Relaxed structures: Sr3Pd8Au

One point defect at a time was put into Sr3Pd8Au: Pd-on-Sr antisite (16-fold site); Pd vacancy (6-fold site); Sr-on-Pd antisite (7-fold site). The perfect cell has 36 atoms. Its lattice was held, and the atoms relaxed.

A neutral Pd-on-Sr antisite (16-fold site) in Sr3Pd8Au (C2/m), 36-atom cell, relaxed in r2SCAN:
36
Lattice="-8.2379 -4.7562 0.0003 -8.2377 4.7557 0.0002 2.7461 -1.5851 -9.0141" pbc="T T T"
Pd -2.744 -4.729 -8.969
Pd -5.514 -0.015 -8.969
Pd 0.024 -0.013 -8.968
Pd -2.735 1.579 -8.983
Sr -5.482 3.165 -8.916
Pd -5.498 -1.577 -6.775
Pd -9.621 0.794 -6.775
Pd -1.353 0.782 -6.77
Pd -6.848 -3.997 -6.735
Pd -4.131 -3.988 -6.742
Pd -11.014 -1.574 -6.739
Pd 0.038 -1.583 -6.735
Pd -6.849 0.816 -6.741
Pd -4.144 0.814 -6.739
Pd -5.487 3.168 -5.824
Sr -8.239 -1.587 -5.232
Sr -2.745 -1.583 -5.232
Au -5.493 -3.13 -4.484
Au -8.273 1.566 -4.484
Au -2.711 1.565 -4.489
Sr -11.206 -0.128 -3.857
Sr -5.492 0.256 -3.858
Sr 0.217 -0.125 -3.825
Pd -9.575 -2.407 -2.233
Pd -6.857 -2.328 -2.229
Pd -4.128 -2.33 -2.233
Pd -13.726 0.013 -2.151
Pd -8.283 -0.016 -2.233
Pd -2.703 -0.017 -2.233
Pd -9.65 2.346 -2.229
Pd -6.875 2.368 -2.151
Pd -4.104 2.369 -2.157
Pd -8.245 -1.58 -0.009
Pd -2.754 -1.582 -0.01
Sr -10.991 -0.002 -0.021
Sr -5.494 0.007 -0.021

A neutral Pd-on-Sr antisite (16-fold site) in Sr3Pd8Au (C2/m), 36-atom cell, relaxed in PBEsol:
36
Lattice="-8.16 -4.7112 0.0002 -8.1598 4.7109 0.0001 2.7201 -1.5702 -8.9275" pbc="T T T"
Pd -10.875 0.01 -8.89
Pd -5.446 -0.009 -8.891
Pd 0.006 -0.004 -8.889
Pd -2.711 1.565 -8.902
Sr -5.436 3.139 -8.809
Pd -6.784 -3.966 -6.681
Pd -4.094 -3.96 -6.686
Pd -10.92 -1.559 -6.677
Pd -5.445 -1.564 -6.712
Pd 0.043 -1.564 -6.681
Pd -9.528 0.786 -6.712
Pd -6.778 0.815 -6.686
Pd -4.11 0.814 -6.678
Pd -1.346 0.777 -6.704
Pd -5.441 3.142 -5.671
Sr -8.161 -1.571 -5.186
Sr -2.719 -1.569 -5.186
Au -5.442 -3.133 -4.447
Au -8.167 1.568 -4.446
Au -2.71 1.564 -4.447
Sr -11.064 -0.106 -3.814
Sr 0.179 -0.103 -3.78
Sr -5.44 0.212 -3.814
Pd -9.491 -2.378 -2.208
Pd -6.793 -2.315 -2.207
Pd -4.086 -2.318 -2.213
Pd -8.196 -0.014 -2.213
Pd -2.686 -0.014 -2.208
Pd -9.551 2.329 -2.207
Pd -4.072 2.351 -2.153
Pd -13.596 0.006 -2.147
Pd -6.803 2.349 -2.147
Pd -8.164 -1.564 -0.01
Pd -2.728 -1.57 -0.01
Sr -10.881 0 -0.019
Sr -5.441 0.001 -0.02

A neutral Pd vacancy (6-fold site) in Sr3Pd8Au (C2/m), 36-atom cell, relaxed in r2SCAN:
35
Lattice="-8.2379 -4.7562 0.0003 -8.2377 4.7557 0.0002 2.7461 -1.5851 -9.0141" pbc="T T T"
Pd -2.736 -4.577 -8.989
Pd -5.642 -0.098 -8.989
Pd 0.149 -0.086 -9.003
Sr -5.32 3.072 -9.012
Pd -6.868 -3.971 -6.76
Pd -4.119 -3.967 -6.762
Pd -10.987 -1.578 -6.829
Pd -5.495 -1.583 -6.755
Pd 0.005 -1.579 -6.76
Pd -9.614 0.794 -6.755
Pd -6.862 0.794 -6.762
Pd -4.127 0.792 -6.829
Pd -1.368 0.79 -6.839
Sr -8.242 -1.589 -5.286
Sr -2.745 -1.58 -5.287
Sr -5.485 3.167 -5.27
Au -5.492 -3.177 -4.484
Au -8.232 1.589 -4.484
Au -2.744 1.584 -4.541
Sr -10.987 -0.004 -3.753
Sr -5.49 0.005 -3.753
Sr 0.006 -0.003 -3.749
Pd -9.602 -2.375 -2.26
Pd -2.744 -0.009 -2.261
Pd -6.875 -2.375 -2.234
Pd -4.107 -2.372 -2.241
Pd -13.728 -0.019 -2.172
Pd -8.237 -0.014 -2.241
Pd -9.619 2.385 -2.234
Pd -6.848 2.385 -2.173
Pd -4.13 2.384 -2.207
Pd -8.251 -1.584 -0.019
Pd -2.754 -1.575 -0.019
Sr -11.16 -0.101 -0.006
Sr -5.493 0.203 -0.006

A neutral Pd vacancy (6-fold site) in Sr3Pd8Au (C2/m), 36-atom cell, relaxed in PBEsol:
35
Lattice="-8.16 -4.7112 0.0002 -8.1598 4.7109 0.0001 2.7201 -1.5702 -8.9275" pbc="T T T"
Pd -2.709 -4.532 -8.906
Pd -5.589 -0.099 -8.906
Pd 0.146 -0.085 -8.92
Sr -5.278 3.047 -8.924
Pd -10.883 -1.564 -6.767
Pd -4.086 0.784 -6.768
Pd -1.356 0.783 -6.774
Pd -6.802 -3.934 -6.701
Pd -4.08 -3.93 -6.702
Pd -5.442 -1.568 -6.693
Pd 0.005 -1.564 -6.701
Pd -9.523 0.786 -6.693
Pd -6.796 0.787 -6.702
Sr -8.165 -1.574 -5.228
Sr -2.719 -1.564 -5.229
Sr -5.433 3.137 -5.21
Au -2.72 1.57 -4.497
Au -5.441 -3.149 -4.441
Au -8.153 1.575 -4.441
Sr -10.884 -0.005 -3.724
Sr -5.438 0.006 -3.724
Sr 0.006 -0.003 -3.72
Pd -9.511 -2.353 -2.235
Pd -6.811 -2.353 -2.209
Pd -4.068 -2.349 -2.218
Pd -8.159 -0.014 -2.218
Pd -2.718 -0.009 -2.235
Pd -9.528 2.363 -2.209
Pd -4.091 2.362 -2.181
Pd -13.599 -0.018 -2.145
Pd -6.784 2.363 -2.145
Pd -8.171 -1.566 -0.015
Pd -2.729 -1.563 -0.015
Sr -11.049 -0.097 -0.006
Sr -5.44 0.194 -0.006

A neutral Sr-on-Pd antisite (7-fold site) in Sr3Pd8Au (C2/m), 36-atom cell, relaxed in r2SCAN:
36
Lattice="-8.2379 -4.7562 0.0003 -8.2377 4.7557 0.0002 2.7461 -1.5851 -9.0141" pbc="T T T"
Pd -0.3 -2.997 -8.957
Pd 0.057 -0.111 -8.996
Pd -10.859 0.006 -8.996
Sr -5.382 -6.134 -8.879
Sr -8.362 -1.784 -8.879
Pd -5.208 -0.164 -8.942
Pd -6.88 0.802 -6.963
Pd -6.881 -3.957 -6.774
Pd -4.122 -3.953 -6.821
Pd -10.997 -1.574 -6.774
Pd -1.383 0.791 -6.821
Pd -5.538 -1.569 -6.715
Pd 0.003 -1.552 -6.706
Pd -9.638 0.773 -6.705
Pd -4.156 0.825 -6.715
Sr -2.775 -1.568 -5.395
Sr -8.234 -1.556 -5.283
Sr -5.515 3.153 -5.283
Au -8.215 1.572 -4.551
Au -10.96 -3.175 -4.517
Au -5.476 -3.189 -4.518
Sr -8.175 -4.649 -3.852
Sr -11.045 -0.108 -3.851
Sr -5.46 -0.018 -3.799
Pd -4.152 -2.371 -2.284
Pd -8.178 -0.073 -2.338
Pd -2.769 0.025 -2.284
Pd -6.772 2.363 -2.338
Pd -9.594 -2.382 -2.232
Pd -6.877 -2.417 -2.199
Pd -12.329 -2.349 -2.199
Pd -13.718 -0.013 -2.232
Sr -9.582 2.362 -1.851
Sr -5.497 0.003 -0.057
Pd -8.296 -1.463 -0.029
Pd -5.627 3.16 -0.029

A neutral Sr-on-Pd antisite (7-fold site) in Sr3Pd8Au (C2/m), 36-atom cell, relaxed in PBEsol:
36
Lattice="-8.16 -4.7112 0.0002 -8.1598 4.7109 0.0001 2.7201 -1.5702 -8.9275" pbc="T T T"
Pd -0.292 -2.972 -8.874
Pd -5.167 -0.158 -8.869
Pd 0.052 -0.093 -8.911
Pd -10.773 0.002 -8.911
Sr -5.349 -6.107 -8.795
Sr -8.265 -1.736 -8.795
Pd -6.814 0.793 -6.897
Pd -4.084 -3.919 -6.754
Pd -1.368 0.785 -6.754
Pd -6.815 -3.919 -6.711
Pd -10.893 -1.561 -6.711
Pd -5.482 -1.555 -6.657
Pd -4.114 0.814 -6.657
Pd 0.004 -1.537 -6.646
Pd -9.547 0.766 -6.645
Sr -2.748 -1.554 -5.33
Sr -8.155 -1.547 -5.222
Sr -5.458 3.124 -5.222
Au -5.424 -3.159 -4.473
Au -10.856 -3.145 -4.473
Au -8.122 1.549 -4.51
Sr -8.098 -4.612 -3.818
Sr -10.935 -0.104 -3.818
Sr -5.41 -0.017 -3.765
Pd -4.119 -2.344 -2.255
Pd -8.101 -0.069 -2.303
Pd -2.749 0.029 -2.256
Pd -6.711 2.339 -2.303
Pd -9.504 -2.359 -2.208
Pd -6.816 -2.396 -2.181
Pd -12.213 -2.322 -2.181
Pd -13.589 -0.012 -2.208
Sr -9.501 2.345 -1.867
Sr -5.446 0.003 -0.05
Pd -8.213 -1.465 -0.024
Pd -5.558 3.134 -0.024
